Relaxed structures: amorphous SiO2/HfO2 with an oxide layer of 50% B and 50% C

Each slab has the added oxide between SiO2 below and HfO2 above. Learned potentials melted, quenched and relaxed it. DFT then relaxed only its middle, for up to 12 steps.

A slab (B4C4Hf24O110Si24), relaxed in r2SCAN:
166
Lattice="10.5 0 0 0 10.5 0 0 0 29" pbc="T T F"
O 0.8 4.905 5.048
O 2.121 7.28 5.032
O 3.674 9.359 5.337
O 4.831 1.484 5.442
O 0.813 2.128 5.394
O 10.127 7.461 5.403
O 3.021 3.514 5.509
Si 0.868 6.426 5.616
O 6.137 9.443 5.673
Si 1.425 3.586 5.797
O 0.05 10.174 5.806
Si 4.831 10.38 5.916
Si 3.241 7.932 6.004
Si 4.372 2.923 6.197
O 5.405 4.219 6.182
O 4.287 6.705 6.189
O 6.742 6.724 6.425
Si 9.913 8.779 6.357
Si 0.687 0.964 6.543
O 8.355 8.876 6.587
Si 6.857 8.357 6.669
Si 5.452 5.758 6.795
O 1.055 6.288 7.235
O 2.126 0.716 7.286
O 1.073 3.748 7.372
O 2.691 8.242 7.522
O 4.603 10.493 7.508
O 4.023 2.496 7.74
O 10.264 1.556 7.767
O 0.096 8.623 7.819
Si 3.498 0.993 8.138
Si 1.317 7.613 8.125
O 6.269 8.581 8.155
O 5.309 5.519 8.402
Si 0.381 2.865 8.526
O 9.482 3.669 8.752
O 7.204 4.226 9.639
O 1.475 7.302 9.652
Si 6.206 8.991 9.69
O 6.843 10.466 9.704
O 3.548 1.112 9.757
Si 5.692 4.742 9.782
O 1.089 2.85 9.986
Si 8.583 3.545 10.062
O 4.619 3.6 10.2
O 8.208 2.048 10.513
O 7.214 7.982 10.472
O 4.785 8.921 10.54
Si 4.265 2.134 10.845
Si 7.113 0.972 10.919
O 5.852 5.761 11.031
Si 1.607 6.762 11.144
O 9.602 10.095 11.141
O 9.568 4.13 11.238
O 1.553 5.156 11.179
Si 0.673 3.803 11.285
O 5.679 1.531 11.354
Si 6.764 6.954 11.63
O 3.046 7.256 11.682
O 0.285 7.324 11.894
Si 4.287 8.264 11.979
C 8.819 9.918 12.03
O 7.685 0.114 12.226
O 3.36 2.227 12.162
O 8.168 6.564 12.356
O 5.669 7.644 12.606
O 1.018 3.098 12.68
O 6.854 3.491 12.821
Si 9.477 7.446 12.807
O 8.93 8.988 12.985
O 3.761 9.22 13.2
Si 2.361 2.53 13.414
C 6.857 4.279 13.658
O 1.937 1.279 14.341
O 9.931 7.074 14.287
O 3.047 3.592 14.442
B 3.387 8.654 14.414
O 6.853 5.087 14.505
O 3.445 7.274 14.528
O 9.735 4.508 14.86
O 1.661 5.824 15.078
Si 0.051 5.876 15.159
B 2.914 6.331 15.333
O 6.459 8.28 15.336
O 3.006 9.366 15.484
C 6.628 9.376 15.627
O 6.805 10.497 15.925
O 7.244 2.814 16.104
Hf 2.198 0.565 16.165
O 4.118 1.618 16.16
Hf 8.374 4.392 16.33
Hf 3.217 3.507 16.42
O 3.636 5.777 16.392
O 0.202 0.229 16.599
O 10.126 6.181 16.675
Hf 5.899 1.809 17.143
O 7.374 5.898 17.113
O 1.889 2.324 17.272
C 9.711 0.231 17.409
O 4.913 3.537 17.632
O 9.225 9.553 17.714
O 9.157 1.264 17.874
O 9.397 4.013 18.005
O 2.081 4.578 18.075
B 6.687 6.476 18.1
O 2.684 10.341 18.218
O 5.138 0.132 18.335
Hf 0.197 5.71 18.518
Hf 3.586 5.975 18.49
O 6.878 7.786 18.531
O 5.659 5.761 18.71
O 1.751 7.089 18.676
O 6.899 2.266 18.929
B 3.8 0.487 18.976
O 4.05 7.767 19.263
O 3.641 1.823 19.39
O 9.427 6.88 19.367
Hf 8.99 2.818 19.534
Hf 1.908 2.962 19.474
Hf 9.036 8.729 19.55
Hf 2.191 8.848 19.536
Hf 5.644 9.042 19.54
Hf 5.724 3.793 19.585
O 0.284 1.961 19.782
O 3.79 4.613 20.035
O 0.349 9.511 20.02
O 7.519 4.417 20.121
O 0.406 4.489 20.106
O 7.403 9.824 20.127
O 3.844 10.041 20.174
O 2.121 3.349 21.709
O 9.12 3.346 21.712
O 5.618 3.351 21.71
O 2.12 8.598 21.724
O 5.619 8.599 21.725
O 9.119 8.595 21.723
O 2.121 0.624 21.912
O 5.623 0.624 21.914
O 9.121 0.618 21.917
O 2.12 5.876 21.909
O 5.625 5.876 21.914
O 9.122 5.874 21.91
Hf 0.371 4.761 22.194
Hf 3.871 4.764 22.194
Hf 7.373 4.761 22.198
Hf 0.372 10.009 22.208
Hf 3.871 10.011 22.208
Hf 7.37 10.009 22.21
Hf 2.122 2.1 23.294
Hf 5.622 2.099 23.295
Hf 9.122 2.095 23.296
Hf 2.121 7.342 23.304
Hf 5.623 7.345 23.305
Hf 9.123 7.342 23.304
O 0.372 0.951 23.726
O 3.872 0.952 23.725
O 7.372 0.95 23.73
O 0.374 3.39 23.665
O 3.868 3.392 23.665
O 7.367 3.388 23.667
O 0.371 6.196 23.725
O 3.871 6.197 23.724
O 7.377 6.195 23.728
O 0.371 8.637 23.68
O 3.87 8.637 23.68
O 7.366 8.636 23.681

A slab (B4C4Hf24O110Si24), relaxed in r2SCAN:
166
Lattice="10.5 0 0 0 10.5 0 0 0 29" pbc="T T F"
O 8.537 1.519 5.026
O 7.318 6.586 5.128
O 7.627 9.33 5.063
O 8.149 4.062 5.301
O 9.685 7.836 5.258
O 0.241 3.421 5.369
O 1.026 5.926 5.533
Si 9.214 2.897 5.686
O 5.529 4.662 5.673
Si 8.112 7.9 5.693
Si 7.677 0.293 5.757
O 2.837 4.144 5.92
Si 7.079 5.138 5.863
Si 0.442 7.311 6.111
O 6.146 0.677 6.191
Si 1.261 4.443 6.17
O 1.574 8.473 6.377
Si 4.309 4.074 6.599
O 4.557 2.524 6.911
O 8.451 0.153 7.175
O 9.367 2.627 7.283
O 7.882 7.853 7.314
Si 5.653 1.527 7.51
O 7.405 5.312 7.455
O 10.353 6.924 7.562
O 3.285 7.091 7.675
O 0.984 4.418 7.79
Si 2.449 8.462 7.761
Si 8.473 1.536 8.043
O 4.376 4.827 8.034
O 7.002 2.208 8.113
O 3.362 9.729 8.108
Si 7.291 6.694 8.303
O 5.745 7.101 8.451
Si 4.351 6.326 8.609
O 5.106 0.803 8.832
O 1.493 8.39 9.05
Si 0.154 7.498 9.066
Si 3.786 0.095 9.41
O 9.106 0.933 9.406
Si 0.711 4.551 9.391
O 9.599 8.632 9.585
O 8.057 6.535 9.707
O 2.644 1.173 9.824
O 0.53 6.122 9.858
O 1.921 3.726 10.104
O 9.883 3.88 10.064
O 3.79 6.229 10.1
Si 9.157 10.043 10.25
O 4.176 9.687 10.681
Si 2.296 2.352 10.881
O 7.704 9.828 10.941
O 6.062 6.441 11.298
Si 7.651 6.366 11.28
Si 4.488 6.325 11.54
O 10.162 10.381 11.471
Si 9.482 3.938 11.655
O 3.583 2.627 11.801
O 8.215 4.953 11.805
O 1.166 1.893 11.951
O 9.106 2.392 12.059
O 8.123 7.604 12.233
Si 4.332 9.148 12.203
Si 10.242 1.25 12.323
O 3.863 7.598 12.274
O 4.282 5.052 12.437
Si 7.476 9.116 12.38
O 0.144 4.424 12.678
O 5.899 9.133 12.653
Si 3.97 3.608 13.013
O 3.422 9.908 13.263
O 5.324 2.994 13.648
O 0.778 7.683 13.599
O 8.218 9.858 13.61
O 10.073 0.829 13.905
O 2.835 3.914 14.141
B 9.063 0.054 14.412
Hf 0.977 4.421 14.492
C 1.276 8.271 14.467
O 9.14 5.493 14.603
O 5.426 0.832 14.74
B 5.331 2.187 14.777
C 8.703 6.532 14.912
O 2.449 1.379 15.063
O 8.264 7.567 15.186
Hf 3.759 10.422 15.157
O 1.74 8.886 15.352
O 4.258 6.386 15.573
O 8.88 10.459 15.783
O 1.164 5.829 15.86
O 4.487 8.574 15.913
O 5.133 2.801 15.983
O 0.459 3.329 16.06
C 4.5 7.395 16.327
Hf 5.023 4.652 16.531
O 6.922 5.158 16.491
Hf 1.848 1.909 16.831
B 9.472 0.18 16.969
O 3.365 0.404 17.189
O 0.303 0.522 17.168
O 9.041 5.844 17.379
B 7.692 5.624 17.481
O 2.48 3.734 17.614
Hf 0.607 5.099 17.586
O 4.796 7.117 17.574
O 0.339 7.377 18.029
O 8.87 10.47 18.192
O 5.051 4.17 18.351
O 9.688 3.526 18.497
O 5.719 0.432 18.56
O 7.192 6.218 18.654
O 1.924 1.452 18.97
Hf 8.986 7.329 18.987
Hf 3.75 0.317 19.123
O 7.902 2.308 19.119
C 9.122 2.635 19.147
O 1.987 5.633 19.117
Hf 0.465 0.166 19.301
Hf 3.484 4.026 19.421
O 2.071 9.365 19.366
Hf 7.242 0.223 19.541
Hf 5.633 7.373 19.487
O 7.343 8.664 19.501
Hf 1.384 7.464 19.692
O 9.888 1.874 19.962
O 4.152 2.154 20.013
O 9.938 6.014 20.012
O 10.075 8.88 20.011
O 4.581 9.014 19.971
O 4.467 5.816 20.069
O 0.733 0.364 21.639
O 5.978 0.373 21.615
O 0.733 3.858 21.637
O 5.981 3.862 21.617
O 0.732 7.362 21.64
O 5.979 7.367 21.619
O 3.449 0.366 21.819
O 8.706 0.362 21.823
O 3.452 3.865 21.821
O 8.706 3.859 21.825
O 3.449 7.366 21.817
O 8.706 7.363 21.828
Hf 4.569 2.116 22.1
Hf 9.824 2.111 22.12
Hf 4.567 5.616 22.1
Hf 9.821 5.611 22.122
Hf 4.566 9.117 22.098
Hf 9.822 9.114 22.122
Hf 1.988 0.363 23.22
Hf 7.229 0.364 23.204
Hf 1.988 3.862 23.219
Hf 7.229 3.86 23.206
Hf 1.988 7.363 23.22
Hf 7.229 7.364 23.206
O 0.693 2.115 23.597
O 3.137 2.112 23.637
O 5.937 2.12 23.576
O 8.379 2.11 23.638
O 0.691 5.613 23.596
O 3.135 5.615 23.635
O 5.936 5.618 23.573
O 8.375 5.611 23.637
O 0.692 9.115 23.597
O 3.136 9.113 23.636
O 5.936 9.123 23.569
O 8.376 9.114 23.64

A slab (B4C4Hf24O110Si24), relaxed in r2SCAN:
166
Lattice="10.5 0 0 0 10.5 0 0 0 29" pbc="T T F"
O 0.289 7.352 5.067
O 8.168 8.371 5.066
O 7.539 0.433 5.226
O 5.524 9.154 5.197
O 8.546 5.795 5.275
O 2.95 8.216 5.272
O 7.878 3.098 5.601
Si 9.219 7.242 5.6
Si 7.068 9.426 5.668
O 3.415 0.221 5.928
Si 4.06 9.236 5.927
O 9.895 1.526 5.995
O 10.325 4.081 5.972
Si 1.636 7.568 5.994
Si 8.265 1.59 6.103
O 1.94 2.366 6.121
Si 8.732 4.411 6.094
Si 0.412 2.685 6.537
O 2.099 6.208 6.767
Si 2.875 1.327 6.972
O 9.375 7.399 7.218
O 1.203 8.597 7.184
O 7.112 9.356 7.299
O 4.313 8.902 7.478
O 4.19 2.051 7.618
O 8.316 4.594 7.638
O 7.849 1.303 7.682
O 9.588 9.929 7.931
Si 10.303 8.498 7.981
O 1.874 0.763 8.162
O 0.317 2.795 8.166
O 5.764 4.244 8.167
O 3.12 4.274 8.192
Si 2.657 5.803 8.241
Si 8.041 10.284 8.267
Si 4.426 3.384 8.52
O 3.954 6.67 8.697
Si 7.225 4.487 8.8
Si 4.454 8.158 8.871
Si 1.089 1.734 9.222
O 1.517 6.075 9.345
O 5.957 8.059 9.473
O 10.088 8.079 9.53
O 3.553 9.084 9.827
O 7.417 10.229 9.754
O 4.584 3.276 10.114
O 2.069 2.54 10.222
O 0.414 0.691 10.322
O 7.598 4.558 10.275
Si 6.653 9.019 10.573
C 1.94 6.155 10.775
O 4.111 1.013 10.916
Si 3.483 2.506 10.986
Si 9.531 8.039 11.023
Si 3.859 9.951 11.127
O 2.382 5.081 11.243
O 1.775 7.279 11.261
O 7.912 8.268 11.259
O 5.41 9.456 11.58
O 9.695 6.571 11.681
Si 0.83 10.381 11.695
O 10.274 9.173 11.888
O 2.406 9.968 11.903
O 3.492 2.931 12.555
Si 9.479 5.58 12.86
O 0.535 0.768 13.049
O 0.007 4.302 13.043
O 7.969 5.196 13.223
O 5.976 3.385 13.47
O 4.355 6.728 13.472
C 5.35 7.273 13.695
Si 4.498 2.83 13.784
O 6.364 7.797 13.924
O 8.069 10.149 13.997
O 4.615 1.193 14.171
Si 7.225 4.123 14.165
B 0.42 4.794 14.251
O 10.308 6.139 14.354
C 3.621 0.385 14.473
O 3.732 9.684 14.481
Si 0.89 0.38 14.576
O 8.267 3.044 14.735
C 8.319 9.269 14.684
O 2.47 1.014 14.79
O 0.625 9.33 14.961
O 3.976 3.526 15.132
O 1.066 4.223 15.242
O 6.686 5.044 15.441
O 8.573 8.395 15.438
O 0.099 1.338 15.626
O 2.424 7.363 15.938
Hf 0.483 7.525 15.902
Hf 8.907 2.036 16.3
Hf 2.474 3.392 16.323
O 4.673 8.148 16.344
B 3.296 8.346 16.323
B 6.683 4.584 16.701
O 8.132 0.394 17.132
O 6.857 3.292 17.135
B 5.54 8.913 17.054
O 10.45 6.048 17.224
O 2.817 9.338 17.157
O 5.554 10.214 17.388
O 2.527 1.826 17.48
O 6.615 8.19 17.641
O 9.822 3.044 17.713
O 3.019 4.687 17.696
O 10.264 8.495 17.709
O 6.456 5.42 17.812
Hf 8.44 9.131 18.027
Hf 6.227 0.658 19.047
Hf 10.315 6.684 19.006
Hf 2.965 9.059 19.048
Hf 6.441 3.686 19.143
O 1.75 7.475 19.12
O 4.973 2.303 19.21
Hf 2.979 5.836 19.233
Hf 6.328 6.83 19.216
O 8.33 7.335 19.238
O 4.405 7.494 19.18
Hf 2.692 1.709 19.387
O 7.723 2.12 19.377
Hf 9.649 2.91 19.605
O 7.87 10.027 19.703
O 1.664 10.413 19.701
O 8.301 4.594 19.797
O 4.93 5.057 19.814
O 1.088 5.182 19.802
O 4.554 10.248 19.812
O 1.099 2.607 19.869
O 2.95 1.094 21.419
O 6.447 1.09 21.418
O 9.95 1.088 21.418
O 2.943 6.342 21.413
O 6.449 6.339 21.415
O 9.952 6.339 21.416
O 2.948 3.815 21.609
O 6.45 3.814 21.609
O 9.949 3.81 21.605
O 2.95 9.067 21.61
O 6.449 9.063 21.607
O 9.949 9.063 21.607
Hf 1.198 4.933 21.898
Hf 4.699 4.931 21.897
Hf 8.201 4.93 21.898
Hf 1.2 10.183 21.901
Hf 4.7 10.184 21.902
Hf 8.2 10.181 21.9
Hf 2.948 2.348 23.002
Hf 6.449 2.346 23.001
Hf 9.949 2.346 23
Hf 2.947 7.596 22.998
Hf 6.448 7.596 22.997
Hf 9.949 7.595 22.998
O 1.199 1.056 23.373
O 4.7 1.056 23.374
O 8.199 1.055 23.369
O 1.197 3.497 23.427
O 4.698 3.498 23.427
O 8.2 3.497 23.428
O 1.198 6.304 23.371
O 4.695 6.306 23.365
O 8.201 6.305 23.368
O 1.198 8.747 23.427
O 4.699 8.746 23.427
O 8.198 8.746 23.427

A slab (B4C4Hf24O110Si24), relaxed in r2SCAN:
166
Lattice="10.5 0 0 0 10.5 0 0 0 30" pbc="T T F"
O 8.62 4.161 5.428
O 5.714 4.137 5.62
O 0.747 5.16 5.586
O 2.702 7.331 5.714
O 5.277 7.773 5.9
O 3.892 2.138 6.048
O 7.341 6.293 6.037
Si 7.195 4.681 6.098
Si 10.064 4.243 6.248
O 3.81 9.864 6.225
O 3.202 4.806 6.336
Si 2.022 5.938 6.303
Si 4.367 3.67 6.471
Si 3.845 8.242 6.468
O 0.061 2.708 6.597
O 7.486 8.92 6.686
Si 6.628 7.547 6.754
O 9.301 0.423 6.866
Si 3.911 0.792 7.006
Si 8.727 9.537 7.517
O 7.202 4.192 7.636
O 9.757 8.275 7.6
Si 9.943 1.676 7.721
O 9.688 4.899 7.699
O 1.394 6.51 7.686
O 2.667 0.768 8.017
O 5.21 1.019 8.002
O 4.679 3.568 8.06
O 3.847 7.892 8.072
O 6.277 7.185 8.321
Si 0.535 7.675 8.406
Si 8.517 4.153 8.556
O 1.433 8.998 8.65
O 8.979 2.593 8.673
O 0.371 0.977 8.853
Si 5.148 2.332 8.989
O 8.257 10.079 8.968
Si 1.675 0.043 9.054
O 1.589 3.667 9.241
Si 4.896 7.31 9.178
O 6.515 2.756 9.773
O 8.399 5.074 9.828
O 10.482 7.073 9.782
O 4.145 6.077 9.968
O 4.08 2.111 10.212
C 1.099 3.327 10.238
O 5.404 8.214 10.436
Si 8.418 10.229 10.591
O 1.991 10.377 10.631
O 9.952 10.186 11.047
O 7.819 1.099 11.226
O 0.607 2.988 11.233
Si 7.046 2.514 11.31
O 1.787 5.822 11.268
Si 0.459 6.745 11.28
O 7.766 8.937 11.298
Si 8.279 5.3 11.404
Si 3.41 5.73 11.403
O 7.1 6.395 11.631
Si 6.549 7.937 11.574
Si 0.859 9.782 11.678
Si 4.177 2.614 11.768
O 3.751 4.191 11.821
O 7.906 3.783 11.901
O 9.704 5.922 11.956
O 0.84 8.171 11.966
O 5.722 2.424 12.238
O 3.81 6.787 12.566
O 3.283 1.677 12.727
O 1.21 0.043 13.047
O 5.901 8.267 13.01
O 3.581 9.463 13.035
Si 2.765 0.317 13.442
Si 4.342 8.074 13.436
O 8.644 5.605 14.639
C 9.585 6.247 14.825
O 2.84 0.512 15.04
O 0.031 6.904 15.035
O 4.254 7.82 15.019
O 1.096 3.996 15.298
C 1.708 4.642 16.036
O 1.292 9.438 15.983
B 2.516 10.073 15.985
O 8.591 9.135 16.347
O 7.517 3.207 16.722
O 6.778 7.863 16.696
O 2.329 5.318 16.761
C 8.006 8.068 16.761
Hf 4.704 8.267 16.931
O 3.409 9.745 16.939
B 7.656 1.885 17.124
O 8.871 7.181 17.245
Hf 10.479 8.766 17.209
O 6.498 1.146 17.278
O 8.868 1.398 17.52
B 7.323 4.21 17.62
O 6.256 5.015 17.632
O 3.969 6.994 18.186
O 0.591 7.38 18.557
O 8.264 4.358 18.691
O 5.228 9.165 18.707
O 0.168 9.972 18.764
O 0.632 4.807 18.95
Hf 5.92 0.524 19.051
Hf 2.355 5.979 19.246
Hf 9.391 6.121 19.226
O 7.723 9.794 19.198
O 3.862 4.771 19.302
Hf 5.523 5.802 19.328
Hf 9.123 0.785 19.411
O 7.486 6.811 19.415
O 3.988 0.781 19.675
O 7.237 1.818 19.897
B 2.772 0.978 20.245
O 2.005 2.07 20.182
O 9.65 2.431 20.432
O 2.438 7.797 20.368
Hf 0.594 8.831 20.52
Hf 4.169 8.93 20.52
Hf 0.808 3.598 20.589
Hf 7.849 3.57 20.62
O 9.486 7.647 20.616
Hf 7.411 8.419 20.628
O 5.486 7.455 20.718
O 6.223 4.717 20.872
O 9.42 4.946 20.986
O 2.337 10.305 20.956
O 2.065 5.132 21.064
O 5.931 10.022 21.058
O 9.606 10.194 21.095
O 0.672 3.702 22.683
O 4.171 3.707 22.68
O 7.679 3.702 22.683
O 0.676 8.951 22.691
O 4.175 8.956 22.688
O 7.684 8.951 22.691
O 0.671 0.979 22.886
O 4.173 0.981 22.88
O 7.676 0.977 22.884
O 0.674 6.23 22.884
O 4.175 6.234 22.876
O 7.676 6.23 22.88
Hf 2.425 5.119 23.164
Hf 5.924 5.12 23.163
Hf 9.425 5.117 23.168
Hf 2.422 10.368 23.173
Hf 5.923 10.368 23.172
Hf 9.425 10.365 23.177
Hf 0.672 2.457 24.271
Hf 4.172 2.457 24.265
Hf 7.673 2.454 24.269
Hf 0.675 7.702 24.275
Hf 4.177 7.703 24.27
Hf 7.678 7.701 24.274
O 2.422 3.752 24.639
O 5.921 3.751 24.635
O 9.423 3.75 24.644
O 2.424 8.999 24.647
O 5.926 8.999 24.644
O 2.423 1.311 24.695
O 5.921 1.311 24.693
O 9.422 1.309 24.699
O 2.429 6.557 24.692
O 5.925 6.557 24.691
O 9.424 6.555 24.696
O 9.428 8.998 24.653

A slab (B4C4Hf24O110Si24), relaxed in r2SCAN:
166
Lattice="10.5 0 0 0 10.5 0 0 0 29" pbc="T T F"
O 3.919 6.022 5.049
O 6.755 5.609 5.059
O 9.316 6.219 5.067
O 10.026 8.776 5.066
O 8.464 3.611 5.234
O 1.366 6.71 5.232
O 8.96 0.891 5.448
Si 8.218 5.173 5.633
Si 10.4 7.28 5.633
O 2.693 2.35 5.746
Si 5.292 5.45 5.733
O 5.055 3.831 5.8
O 0.951 0.298 5.913
Si 9.948 10.167 5.916
Si 2.692 6.386 6.084
Si 8.991 2.382 6.153
O 4.995 1.237 6.441
Si 4.161 2.634 6.418
O 0.071 2.704 6.425
Si 1.38 1.749 6.512
O 3.12 7.67 6.978
O 5.401 6.365 7.1
O 5.299 9.043 7.052
O 2.547 5.173 7.177
O 8.339 5.241 7.252
O 10.437 7.407 7.264
O 9.418 9.768 7.414
O 8.08 2.36 7.507
Si 5.199 0.071 7.567
Si 4.609 7.704 7.635
O 3.86 3.095 7.94
O 1.715 1.569 8.075
O 6.625 0.3 8.274
Si 9.597 8.398 8.264
O 3.906 0.121 8.545
Si 3.162 4.442 8.505
O 8.208 7.57 8.533
Si 8.342 5.941 8.692
Si 7.497 1.565 8.815
Si 2.341 0.304 8.879
O 1.939 9.185 8.972
O 4.359 5.188 9.309
O 4.556 7.742 9.255
O 7.093 5.37 9.538
O 9.663 5.49 9.524
O 1.991 4.318 9.621
O 8.73 1.174 9.829
O 6.435 2.394 9.753
O 10.107 8.733 9.766
O 1.357 0.571 10.189
Si 4.378 6.496 10.279
Si 0.953 9.453 10.267
Si 2.1 4.979 11.126
Si 9.65 4.95 11.067
Si 6.864 5.448 11.143
O 2.946 6.392 11.055
O 9.425 3.346 11.156
Si 8.977 1.798 11.336
O 5.643 6.516 11.313
Si 6.202 2.525 11.371
O 7.641 8.95 11.41
C 6.539 9.314 11.448
O 5.444 9.694 11.47
O 0.606 5.289 11.677
O 6.306 4.083 11.768
O 8.357 5.696 11.776
O 4.758 2.053 11.919
O 1.111 9.347 11.878
O 7.491 1.75 12.044
O 2.895 3.932 12.041
O 10.07 0.993 12.235
O 2.258 1.381 12.396
Si 1.042 0.352 12.572
Si 3.371 2.519 12.671
O 9.272 7.44 14.081
C 8.17 7.815 14.149
O 3.491 2.746 14.245
O 7.066 8.181 14.197
O 1.3 10.464 14.16
O 8.632 3.396 14.585
C 7.84 2.901 15.259
C 0.871 9.954 15.272
B 3.244 2.022 15.405
O 10.075 9.991 15.433
O 4.172 1.03 15.636
O 7.028 2.389 15.927
O 1.659 9.479 16.094
O 2.178 2.267 16.181
O 0.367 5.898 16.281
B 9.627 6.039 16.411
O 8.372 6.157 16.642
O 5.515 9.861 16.649
B 4.879 0.541 16.673
O 8.482 8.992 16.843
B 9.551 9.768 16.757
O 10.25 10.41 17.757
O 5.038 1.29 17.862
O 2.91 4.283 17.944
O 2.904 7.567 17.936
O 8.142 3.905 18.049
O 5.634 4.141 18.038
O 5.97 7.441 18.045
Hf 6.847 9.311 18.035
Hf 1.811 2.568 18.143
O 0.406 4.077 18.116
O 0.338 7.623 18.14
O 7.745 0.673 18.171
Hf 6.955 5.66 18.226
O 2.449 0.582 18.291
Hf 1.62 5.878 18.274
Hf 1.679 9.221 18.326
Hf 6.836 2.41 18.498
Hf 9.54 3.986 19.541
Hf 4.241 4.207 19.545
O 8.43 5.946 19.546
Hf 4.337 7.589 19.464
Hf 9.344 0.532 19.579
Hf 4.055 0.636 19.606
O 8.335 9.141 19.611
Hf 9.601 7.608 19.663
O 0.328 2.139 19.765
O 3.097 2.494 19.765
O 3.141 5.929 19.804
O 3.139 9.248 19.81
O 5.62 9.496 19.774
O 8.323 2.318 19.963
O 0.451 5.817 20.009
O 5.71 5.811 19.997
O 0.413 9.393 20.037
O 5.608 2.345 20.072
O 4.528 0.585 21.667
O 9.778 0.59 21.664
O 4.532 4.086 21.667
O 9.781 4.091 21.666
O 4.534 7.591 21.67
O 9.785 7.584 21.667
O 1.803 0.585 21.86
O 7.053 0.587 21.863
O 1.807 4.086 21.862
O 7.057 4.087 21.861
O 1.812 7.585 21.861
O 7.059 7.584 21.863
Hf 0.689 2.336 22.148
Hf 0.692 9.334 22.147
Hf 5.939 2.337 22.151
Hf 0.691 5.837 22.151
Hf 5.943 5.835 22.151
Hf 5.94 9.335 22.152
Hf 3.274 0.584 23.249
Hf 8.524 0.586 23.248
Hf 3.274 4.083 23.251
Hf 8.526 4.086 23.25
Hf 3.278 7.584 23.252
Hf 8.528 7.585 23.251
O 4.566 2.335 23.619
O 9.816 2.338 23.617
O 4.569 5.833 23.62
O 9.82 5.836 23.622
O 4.569 9.337 23.625
O 9.818 9.338 23.615
O 2.125 2.333 23.677
O 7.376 2.338 23.678
O 2.128 5.836 23.68
O 7.379 5.835 23.68
O 2.127 9.334 23.676
O 7.378 9.334 23.677

A slab (B4C4Hf24O110Si24), relaxed in r2SCAN:
166
Lattice="10.5 0 0 0 10.5 0 0 0 29" pbc="T T F"
O 10.09 9.16 5.011
O 9.346 1.275 5.095
O 10.116 6.56 5.08
O 9.196 4.045 5.227
O 2.081 8.043 5.32
Si 0.441 7.893 5.592
O 7.469 5.895 5.761
Si 9.2 10.285 5.787
Si 9.087 5.543 5.872
O 4.703 9.292 5.911
O 7.614 9.796 5.883
Si 9.341 2.633 6.016
O 5.853 1.203 6.077
O 4.55 5.86 6.067
Si 3.198 8.731 6.393
Si 6.062 10.117 6.422
O 5.995 3.833 6.538
Si 6.083 5.442 6.534
O 0.166 2.857 6.918
Si 6.465 2.39 7.02
O 8.076 2.392 6.995
O 2.293 9.936 6.987
O 0.282 7.858 7.234
O 10.027 10.475 7.192
O 1.754 5.787 7.335
Si 3.392 6.002 7.269
O 9.614 5.577 7.449
O 3.493 7.612 7.545
Si 1.002 10.329 7.886
O 6.267 6.156 7.977
Si 0.398 6.431 8.044
O 6.15 9.936 8.039
O 3.85 4.76 8.238
O 1.461 1.271 8.468
O 6.029 2.026 8.538
Si 0.568 2.601 8.46
O 1.521 3.75 9.08
Si 6.395 0.571 9.166
O 0.808 9.482 9.244
O 9.727 2.487 9.327
Si 3.063 4.003 9.527
Si 6.368 5.941 9.543
O 7.936 0.486 9.639
O 0.327 6.509 9.655
O 3.717 2.578 9.937
O 6.37 4.354 9.926
O 7.765 6.463 10.181
O 5.206 6.838 10.251
O 5.386 0.542 10.401
Si 8.956 1.523 10.356
Si 0.509 9.792 10.797
O 3.054 4.866 10.894
O 10.088 0.606 11.089
Si 4.568 1.785 11.067
O 8.073 2.555 11.239
Si 0.135 6.928 11.244
Si 6.843 3.616 11.314
O 10.241 8.49 11.34
O 1.924 9.815 11.546
O 5.546 2.819 11.824
Si 7.815 6.291 11.809
Si 5.136 7.46 11.761
O 4.464 8.933 11.771
O 1.497 6.575 12.023
O 9.401 6.28 12.097
O 3.706 1.02 12.188
O 7.273 4.827 12.302
Si 2.811 5.65 12.3
O 6.682 7.368 12.343
Si 3.324 9.957 12.296
O 4.133 6.535 12.608
O 6.756 10.08 13.405
O 2.667 4.745 13.632
O 1.087 2.358 13.702
C 7.558 9.37 13.851
O 3.052 9.642 13.874
O 7.042 2.326 14.198
O 8.379 8.646 14.247
C 0.795 2.987 14.631
O 9.688 0.666 14.833
C 7.282 3.171 14.939
B 2.978 5.124 14.969
B 3.54 10.232 14.956
O 2.462 6.347 15.348
C 10.255 10.279 15.296
O 0.461 3.621 15.56
O 7.557 4.047 15.667
O 0.38 9.388 15.726
O 3.962 0.536 15.803
O 3.655 4.299 15.784
O 3.597 8.306 16.089
B 2.636 7.363 16.239
O 7.232 10.275 16.308
B 6.396 0.62 16.897
O 6.394 1.964 17.22
O 1.856 7.499 17.404
O 2.09 2.48 17.689
O 9.239 2.48 17.739
O 5.816 7.831 17.749
O 9.197 7.768 17.709
Hf 3.722 3.865 17.787
O 5.705 4.74 17.845
O 2.051 4.976 17.829
O 9.189 4.961 17.822
O 5.519 10.421 17.814
O 2.194 10.084 17.908
O 9.352 10.244 17.865
Hf 7.572 8.945 18.014
Hf 4.031 9.006 17.955
Hf 0.407 3.652 18.149
Hf 7.546 3.702 18.063
Hf 0.424 8.97 18.149
O 4.098 2.317 19.148
Hf 2.25 1.108 19.239
Hf 5.713 6.334 19.21
Hf 9.224 1.134 19.295
Hf 2.142 6.338 19.296
Hf 9.176 6.379 19.275
O 3.848 7.513 19.289
Hf 5.717 1.202 19.393
O 7.461 7.482 19.544
O 0.471 2.256 19.596
O 7.43 2.34 19.575
O 0.464 7.533 19.565
O 3.877 5.018 19.657
O 7.451 4.994 19.715
O 7.441 10.243 19.655
O 0.416 4.974 19.759
O 0.474 10.255 19.775
O 3.987 10.305 19.772
O 2.192 0.898 21.405
O 5.703 0.893 21.41
O 9.203 0.898 21.407
O 2.187 6.146 21.403
O 5.703 6.143 21.404
O 9.191 6.148 21.406
O 2.192 3.622 21.596
O 5.695 3.617 21.594
O 9.193 3.621 21.598
O 2.198 8.873 21.592
O 5.7 8.87 21.598
O 9.199 8.871 21.603
Hf 0.441 4.741 21.887
Hf 3.944 4.736 21.884
Hf 7.444 4.74 21.889
Hf 0.448 9.993 21.89
Hf 3.948 9.989 21.889
Hf 7.451 9.988 21.892
Hf 2.193 2.156 22.988
Hf 5.696 2.155 22.989
Hf 9.195 2.155 22.989
Hf 2.195 7.406 22.983
Hf 5.697 7.402 22.986
Hf 9.197 7.403 22.99
O 3.945 6.113 23.348
O 0.448 0.864 23.363
O 3.945 0.864 23.356
O 7.452 0.865 23.361
O 0.443 3.307 23.416
O 3.944 3.305 23.414
O 7.441 3.306 23.418
O 0.442 6.114 23.358
O 7.446 6.113 23.362
O 0.451 8.556 23.416
O 3.945 8.553 23.414
O 7.445 8.555 23.419
